Relaxed structures from a DFT study of CF2 adsorbed on bare anatase TiO2(101)

They can include metastable forms and reference structures, such as a clean host or a free molecule. Learned potentials proposed many of the starting structures, and made any amorphous part.

A slab (CF2O96Ti48), relaxed in r2SCAN+rVV10 with the first 36 atoms held:
147
Lattice="11.3252 0 0 0 10.2475 0 0 0 30" pbc="T T F"
O 3.773 1.525 5
O 7.548 1.525 5
O 11.323 1.525 5
O 1.885 6.649 5
O 5.661 6.649 5
O 9.436 6.649 5
O 1.886 3.627 5.66
O 5.661 3.627 5.66
O 9.436 3.627 5.66
O 3.773 8.751 5.66
O 7.548 8.751 5.66
O 11.323 8.751 5.66
Ti 3.774 3.12 5.878
Ti 7.549 3.12 5.878
Ti 11.324 3.12 5.878
Ti 1.886 8.243 5.878
Ti 5.661 8.243 5.878
Ti 9.436 8.243 5.878
Ti 3.773 0.345 6.408
Ti 7.548 0.345 6.408
Ti 11.323 0.345 6.408
O 3.773 5.083 6.402
O 7.548 5.083 6.402
O 11.323 5.083 6.402
Ti 1.885 5.469 6.408
Ti 5.66 5.469 6.408
Ti 9.435 5.469 6.408
O 1.886 10.207 6.402
O 5.661 10.207 6.402
O 9.436 10.207 6.402
O 3.773 2.171 7.378
O 7.549 2.171 7.378
O 11.324 2.171 7.378
O 1.886 7.295 7.378
O 5.661 7.295 7.378
O 9.436 7.295 7.378
O 7.548 10.165 8.449
O 1.886 5.036 8.458
O 5.659 5.039 8.451
O 9.438 5.039 8.451
O 3.773 10.166 8.451
O 11.323 10.166 8.451
Ti -0.001 1.671 9.322
Ti 3.773 1.671 9.322
Ti 7.549 1.67 9.321
Ti 1.886 6.787 9.317
Ti 5.661 6.793 9.322
Ti 9.436 6.793 9.322
O 1.886 2.073 9.372
O 5.66 2.071 9.37
O 9.437 2.071 9.37
O -0.001 7.192 9.371
O 3.773 7.192 9.372
O 7.548 7.193 9.369
O 7.548 3.565 9.946
O 1.886 8.689 9.938
O 5.66 8.689 9.939
O 9.437 8.689 9.939
O -0.001 3.565 9.951
O 3.772 3.565 9.951
Ti 1.886 3.947 10.011
Ti 5.661 3.951 9.992
Ti 9.436 3.951 9.993
Ti 0.001 9.074 9.989
Ti 3.771 9.074 9.989
Ti 7.548 9.074 9.987
O 0.005 0.612 10.846
O 3.767 0.612 10.846
O 7.548 0.609 10.842
O 1.886 5.733 10.847
O 5.664 5.732 10.844
O 9.434 5.732 10.844
O 1.886 3.528 11.992
O 5.657 3.526 11.962
O 9.44 3.526 11.962
O 0 8.656 11.954
O 3.772 8.656 11.954
O 7.549 8.652 11.953
Ti 3.776 0.191 12.811
Ti 7.549 0.187 12.808
Ti 11.321 0.191 12.811
Ti 1.886 5.31 12.803
Ti 5.661 5.309 12.813
Ti 9.436 5.309 12.813
O 1.886 0.587 12.882
O 5.659 0.575 12.858
O 9.438 0.575 12.858
O 3.773 5.698 12.855
O 7.548 5.69 12.863
O 11.324 5.698 12.855
O 7.549 2.069 13.427
O 1.886 7.198 13.431
O 5.662 7.192 13.422
O 9.435 7.192 13.422
O 3.773 2.066 13.462
O 11.324 2.066 13.461
Ti 1.886 2.455 13.544
Ti 5.663 2.469 13.489
Ti 9.435 2.47 13.49
Ti 0 7.591 13.474
Ti 3.772 7.591 13.473
Ti 7.549 7.592 13.477
O -0.001 9.344 14.344
O 3.773 9.344 14.344
O 7.549 9.342 14.342
O 5.654 4.222 14.353
O 9.443 4.222 14.353
O 1.886 4.266 14.375
O 5.686 1.966 15.432
O 9.411 1.966 15.432
O 3.794 7.094 15.418
O 7.548 7.086 15.425
O 11.303 7.094 15.418
O 1.885 2.055 15.492
Ti 1.885 3.793 16.324
Ti 5.661 3.794 16.397
Ti 9.435 3.794 16.397
O 0.004 4.178 16.398
O 3.768 4.178 16.398
O 7.548 4.178 16.384
Ti 3.808 8.91 16.377
Ti 7.548 8.903 16.39
Ti 11.288 8.91 16.377
O 1.886 9.295 16.392
O 5.672 9.301 16.368
O 9.425 9.301 16.368
Ti 5.675 1.021 16.935
Ti 9.422 1.02 16.935
Ti 0.004 6.144 16.92
Ti 3.768 6.144 16.92
Ti 7.548 6.133 16.926
Ti 1.886 0.881 16.98
O 3.795 0.511 17.113
O 11.303 0.511 17.115
O 5.663 5.632 17.146
O 9.434 5.632 17.146
O 1.886 5.687 17.088
O 7.549 0.5 17.168
O 5.662 2.618 17.804
O 9.436 2.618 17.804
O 3.796 7.745 17.789
O 7.549 7.736 17.798
O 11.301 7.745 17.79
O 1.886 2.818 17.975
C 1.89 1.79 18.861
F 0.808 1.837 19.668
F 2.98 1.839 19.659

A slab (CF2O96Ti48), relaxed in r2SCAN+rVV10 with the first 36 atoms held:
147
Lattice="11.3252 0 0 0 10.2475 0 0 0 30" pbc="T T F"
O 3.773 1.525 5
O 7.548 1.525 5
O 11.323 1.525 5
O 1.885 6.649 5
O 5.661 6.649 5
O 9.436 6.649 5
O 1.886 3.627 5.66
O 5.661 3.627 5.66
O 9.436 3.627 5.66
O 3.773 8.751 5.66
O 7.548 8.751 5.66
O 11.323 8.751 5.66
Ti 3.774 3.12 5.878
Ti 7.549 3.12 5.878
Ti 11.324 3.12 5.878
Ti 1.886 8.243 5.878
Ti 5.661 8.243 5.878
Ti 9.436 8.243 5.878
Ti 3.773 0.345 6.408
Ti 7.548 0.345 6.408
Ti 11.323 0.345 6.408
O 3.773 5.083 6.402
O 7.548 5.083 6.402
O 11.323 5.083 6.402
Ti 1.885 5.469 6.408
Ti 5.66 5.469 6.408
Ti 9.435 5.469 6.408
O 1.886 10.207 6.402
O 5.661 10.207 6.402
O 9.436 10.207 6.402
O 3.773 2.171 7.378
O 7.549 2.171 7.378
O 11.324 2.171 7.378
O 1.886 7.295 7.378
O 5.661 7.295 7.378
O 9.436 7.295 7.378
O 7.548 10.165 8.449
O 1.886 5.037 8.457
O 5.66 5.039 8.451
O 9.437 5.039 8.451
O 3.774 10.165 8.45
O 11.323 10.165 8.45
Ti 0 1.671 9.32
Ti 3.772 1.671 9.32
Ti 7.549 1.671 9.321
Ti 1.886 6.783 9.321
Ti 5.661 6.793 9.322
Ti 9.436 6.793 9.322
O 1.886 2.07 9.373
O 5.661 2.07 9.37
O 9.436 2.07 9.371
O -0.001 7.191 9.371
O 3.773 7.191 9.371
O 7.548 7.192 9.369
O 3.773 3.564 9.949
O 7.548 3.565 9.946
O 11.324 3.564 9.949
O 1.886 8.688 9.938
O 5.661 8.688 9.939
O 9.436 8.688 9.939
Ti 1.886 3.948 10.01
Ti 5.661 3.951 9.991
Ti 9.436 3.951 9.991
Ti 0.001 9.072 9.986
Ti 3.771 9.072 9.986
Ti 7.548 9.073 9.986
O 0.002 0.609 10.845
O 3.77 0.609 10.845
O 7.549 0.608 10.842
O 1.886 5.73 10.848
O 5.662 5.732 10.844
O 9.435 5.732 10.844
O 1.886 3.522 11.981
O 5.658 3.527 11.962
O 9.439 3.527 11.962
O 0 8.651 11.953
O 3.772 8.651 11.953
O 7.549 8.65 11.955
Ti 0 0.191 12.805
Ti 3.772 0.191 12.805
Ti 7.549 0.187 12.808
Ti 1.886 5.292 12.819
Ti 5.661 5.31 12.815
Ti 9.436 5.31 12.815
O 1.886 0.574 12.873
O 5.66 0.574 12.859
O 9.437 0.574 12.859
O 3.773 5.693 12.858
O 7.549 5.693 12.861
O 11.324 5.693 12.858
O 7.549 2.068 13.426
O 1.886 7.191 13.431
O 5.661 7.19 13.43
O 9.436 7.19 13.43
O 3.774 2.063 13.452
O 11.323 2.063 13.451
Ti 1.886 2.459 13.54
Ti 5.661 2.468 13.484
Ti 9.436 2.468 13.484
Ti 0.003 7.586 13.47
Ti 3.769 7.586 13.47
Ti 7.549 7.592 13.477
O 3.776 9.34 14.342
O 7.549 9.343 14.345
O 11.321 9.34 14.342
O 1.886 4.232 14.368
O 5.658 4.224 14.355
O 9.439 4.224 14.356
O 5.683 1.977 15.428
O 9.416 1.976 15.428
O 3.776 7.091 15.421
O 7.548 7.09 15.428
O 11.321 7.091 15.421
O 1.885 1.984 15.472
Ti 1.886 3.78 16.41
Ti 5.657 3.804 16.397
Ti 9.44 3.803 16.397
O -0.001 4.191 16.404
O 3.773 4.191 16.404
O 7.548 4.191 16.4
Ti 3.779 8.932 16.36
Ti 7.549 8.915 16.388
Ti 11.318 8.932 16.361
O 1.886 9.327 16.37
O 5.666 9.308 16.374
O 9.431 9.309 16.374
Ti 5.672 1.023 16.921
Ti 9.425 1.023 16.922
Ti 7.549 6.144 16.928
Ti 0.006 6.155 16.926
Ti 3.766 6.155 16.926
Ti 1.886 0.999 17.024
O 3.795 0.521 17.126
O 11.302 0.521 17.128
O 7.549 0.507 17.165
O 5.658 5.647 17.157
O 9.439 5.647 17.156
O 1.886 5.652 17.158
O 1.886 2.643 17.846
O 5.657 2.619 17.804
O 9.439 2.619 17.804
O 7.549 7.746 17.803
O 0.016 7.765 17.792
O 3.755 7.766 17.792
C 1.893 0.074 19.225
F 0.863 10.045 19.936
F 2.931 10.084 19.94

A slab (CF2O96Ti48), relaxed in r2SCAN+rVV10 with the first 36 atoms held:
147
Lattice="11.3252 0 0 0 10.2475 0 0 0 30" pbc="T T F"
O 3.773 1.525 5
O 7.548 1.525 5
O 11.323 1.525 5
O 1.885 6.649 5
O 5.661 6.649 5
O 9.436 6.649 5
O 1.886 3.627 5.66
O 5.661 3.627 5.66
O 9.436 3.627 5.66
O 3.773 8.751 5.66
O 7.548 8.751 5.66
O 11.323 8.751 5.66
Ti 3.774 3.12 5.878
Ti 7.549 3.12 5.878
Ti 11.324 3.12 5.878
Ti 1.886 8.243 5.878
Ti 5.661 8.243 5.878
Ti 9.436 8.243 5.878
Ti 3.773 0.345 6.408
Ti 7.548 0.345 6.408
Ti 11.323 0.345 6.408
O 3.773 5.083 6.402
O 7.548 5.083 6.402
O 11.323 5.083 6.402
Ti 1.885 5.469 6.408
Ti 5.66 5.469 6.408
Ti 9.435 5.469 6.408
O 1.886 10.207 6.402
O 5.661 10.207 6.402
O 9.436 10.207 6.402
O 3.773 2.171 7.378
O 7.549 2.171 7.378
O 11.324 2.171 7.378
O 1.886 7.295 7.378
O 5.661 7.295 7.378
O 9.436 7.295 7.378
O 7.548 10.169 8.446
O 1.885 5.029 8.466
O 5.657 5.037 8.453
O 9.439 5.037 8.454
O 3.775 10.17 8.453
O 11.322 10.171 8.452
Ti 3.775 1.672 9.319
Ti 7.548 1.675 9.317
Ti 11.32 1.673 9.319
Ti 1.886 6.785 9.306
Ti 5.661 6.791 9.321
Ti 9.436 6.792 9.322
O 1.885 2.078 9.365
O 5.66 2.076 9.368
O 9.437 2.077 9.369
O 0.003 7.187 9.378
O 3.77 7.187 9.378
O 7.548 7.194 9.369
O 1.886 8.687 9.921
O 5.658 8.691 9.933
O 9.439 8.691 9.932
O 0.001 3.564 9.967
O 3.77 3.565 9.964
O 7.548 3.566 9.961
Ti 1.886 3.931 10.02
Ti 5.66 3.952 10.002
Ti 9.436 3.954 10.003
Ti 0.002 9.074 9.992
Ti 3.77 9.074 9.995
Ti 7.548 9.074 9.986
O 0.016 0.624 10.846
O 3.755 0.625 10.847
O 7.548 0.619 10.834
O 5.667 5.734 10.842
O 9.431 5.735 10.843
O 1.888 5.72 10.851
O 0.014 8.675 11.943
O 3.757 8.675 11.945
O 7.549 8.673 11.94
O 1.887 3.503 12.045
O 5.637 3.532 11.973
O 9.456 3.535 11.977
Ti 3.773 0.216 12.81
Ti 7.548 0.214 12.797
Ti 11.322 0.219 12.806
O 5.654 0.612 12.844
O 9.442 0.615 12.843
Ti 1.888 5.322 12.762
Ti 5.666 5.318 12.817
Ti 9.434 5.32 12.821
O 0.005 5.709 12.849
O 1.884 0.619 12.914
O 3.768 5.702 12.858
O 7.551 5.694 12.868
O 7.548 2.092 13.431
O 1.887 7.204 13.435
O 5.666 7.212 13.376
O 9.433 7.213 13.382
Ti 5.663 2.487 13.516
Ti 9.434 2.489 13.517
Ti 0.001 7.599 13.461
Ti 3.775 7.6 13.467
Ti 7.549 7.612 13.468
O 0.005 2.068 13.552
O 3.762 2.069 13.552
Ti 1.885 2.459 13.641
O 3.786 9.363 14.317
O 7.555 9.367 14.315
O 11.31 9.362 14.315
O 1.87 4.287 14.387
O 5.66 4.251 14.358
O 9.459 4.256 14.367
O 5.715 2.005 15.448
O 3.864 7.129 15.391
O 7.543 7.117 15.412
O 11.238 7.133 15.393
O 9.363 2.014 15.45
O 1.878 2.141 15.786
Ti 1.875 3.937 16.249
Ti 3.817 8.966 16.339
Ti 11.271 8.966 16.324
O 1.891 9.319 16.302
O 5.691 9.349 16.306
O 9.411 9.355 16.321
Ti 5.649 3.834 16.418
Ti 9.426 3.836 16.427
O 7.546 4.214 16.396
O 3.781 4.26 16.38
Ti 7.542 8.936 16.377
O 11.324 4.238 16.456
Ti 5.678 1.047 16.947
Ti 9.402 1.054 16.944
Ti 3.784 6.214 16.912
Ti 7.543 6.172 16.927
Ti 11.313 6.22 16.918
O 1.883 5.849 16.974
O 3.831 0.51 17.126
O 11.272 0.558 17.084
O 7.543 0.52 17.205
O 5.675 5.671 17.175
O 9.418 5.678 17.165
Ti 1.868 0.734 17.293
O 5.621 2.655 17.817
O 9.437 2.653 17.824
O 3.812 7.818 17.763
O 7.545 7.782 17.788
O 11.282 7.826 17.758
O 2.04 3.631 18.347
C 2.294 2.464 18.624
F 1.759 10.191 18.883
F 2.766 2.288 19.856

A slab (CF2O96Ti48), relaxed in r2SCAN+rVV10 with the first 36 atoms held:
147
Lattice="11.3252 0 0 0 10.2475 0 0 0 30" pbc="T T F"
O 3.773 1.525 5
O 7.548 1.525 5
O 11.323 1.525 5
O 1.885 6.649 5
O 5.661 6.649 5
O 9.436 6.649 5
O 1.886 3.627 5.66
O 5.661 3.627 5.66
O 9.436 3.627 5.66
O 3.773 8.751 5.66
O 7.548 8.751 5.66
O 11.323 8.751 5.66
Ti 3.774 3.12 5.878
Ti 7.549 3.12 5.878
Ti 11.324 3.12 5.878
Ti 1.886 8.243 5.878
Ti 5.661 8.243 5.878
Ti 9.436 8.243 5.878
Ti 3.773 0.345 6.408
Ti 7.548 0.345 6.408
Ti 11.323 0.345 6.408
O 3.773 5.083 6.402
O 7.548 5.083 6.402
O 11.323 5.083 6.402
Ti 1.885 5.469 6.408
Ti 5.66 5.469 6.408
Ti 9.435 5.469 6.408
O 1.886 10.207 6.402
O 5.661 10.207 6.402
O 9.436 10.207 6.402
O 3.773 2.171 7.378
O 7.549 2.171 7.378
O 11.324 2.171 7.378
O 1.886 7.295 7.378
O 5.661 7.295 7.378
O 9.436 7.295 7.378
O 1.886 5.04 8.45
O 9.437 5.041 8.449
O 5.661 5.043 8.452
O 3.776 10.16 8.468
O 7.547 10.164 8.452
O 11.323 10.164 8.454
Ti 3.778 1.638 9.313
Ti 7.546 1.672 9.32
Ti 11.322 1.672 9.32
Ti 1.889 6.801 9.304
Ti 5.66 6.795 9.321
Ti 9.434 6.797 9.319
O 1.888 2.068 9.364
O 5.66 2.067 9.373
O 9.437 2.069 9.369
O 0 7.194 9.373
O 3.772 7.192 9.38
O 7.548 7.197 9.37
O 0 3.564 9.941
O 3.774 3.567 9.937
O 7.548 3.564 9.945
O 1.885 8.686 9.946
O 9.438 8.69 9.947
Ti 1.897 3.931 9.982
Ti 5.653 3.949 9.992
Ti 9.435 3.95 9.986
O 5.66 8.688 9.953
Ti -0.001 9.075 9.996
Ti 7.547 9.077 9.994
Ti 3.774 9.06 10.061
O 0.009 0.617 10.848
O 7.551 0.614 10.842
O 1.893 5.731 10.838
O 5.659 5.738 10.845
O 9.43 5.734 10.838
O 3.763 0.618 10.858
O 1.892 3.519 11.966
O 5.649 3.539 11.959
O 9.448 3.535 11.958
O 0.01 8.664 11.961
O 3.766 8.658 11.998
O 7.543 8.665 11.96
Ti 1.893 5.361 12.744
Ti 3.78 0.154 12.811
Ti 7.545 0.208 12.81
Ti 11.323 0.208 12.811
Ti 5.661 5.329 12.808
Ti 9.434 5.327 12.803
O 0.001 5.721 12.841
O 1.889 0.591 12.895
O 5.658 0.592 12.855
O 9.44 0.593 12.856
O 3.771 5.713 12.885
O 7.548 5.707 12.865
O 7.549 2.085 13.425
O 9.433 7.21 13.407
O 0.006 2.071 13.479
O 3.769 2.081 13.476
Ti 1.901 2.468 13.497
Ti 5.648 2.479 13.484
Ti 9.435 2.485 13.484
O 1.882 7.196 13.476
O 5.665 7.2 13.452
Ti 7.546 7.61 13.487
Ti 11.318 7.602 13.482
Ti 3.779 7.562 13.662
O 5.656 4.241 14.347
O 9.451 4.245 14.345
O 1.866 4.264 14.317
O 7.546 9.369 14.346
O 11.319 9.364 14.346
O 3.791 9.383 14.374
O 5.691 2.002 15.428
O 9.407 2.002 15.434
O 7.581 7.131 15.435
O 11.236 7.129 15.431
O 3.813 7.149 15.519
O 1.909 2.089 15.569
Ti 1.926 4.066 16.22
O 1.896 9.353 16.345
Ti 9.448 3.828 16.387
Ti 5.678 3.854 16.372
O 3.771 4.245 16.406
O 7.564 4.223 16.369
O 11.318 4.25 16.386
Ti 3.84 8.879 16.373
Ti 7.542 8.948 16.394
Ti 11.267 8.96 16.364
O 5.678 9.348 16.392
O 9.424 9.347 16.373
Ti 1.931 0.887 16.881
Ti 5.673 1.077 16.937
Ti 9.427 1.06 16.936
Ti 7.561 6.182 16.942
Ti 11.278 6.209 16.949
O 1.859 5.779 17.04
O 11.319 0.543 17.095
O 3.789 0.575 17.126
O 5.709 5.687 17.137
O 7.554 0.552 17.166
O 9.428 5.662 17.199
Ti 3.815 6.137 17.377
O 5.666 2.68 17.79
O 9.475 2.657 17.805
O 7.555 7.791 17.806
O 11.308 7.819 17.797
O 3.805 7.878 17.887
C 1.7 3.085 18.271
O 1.801 1.908 18.632
F 3.726 5.386 18.979
F 1.312 3.899 19.25
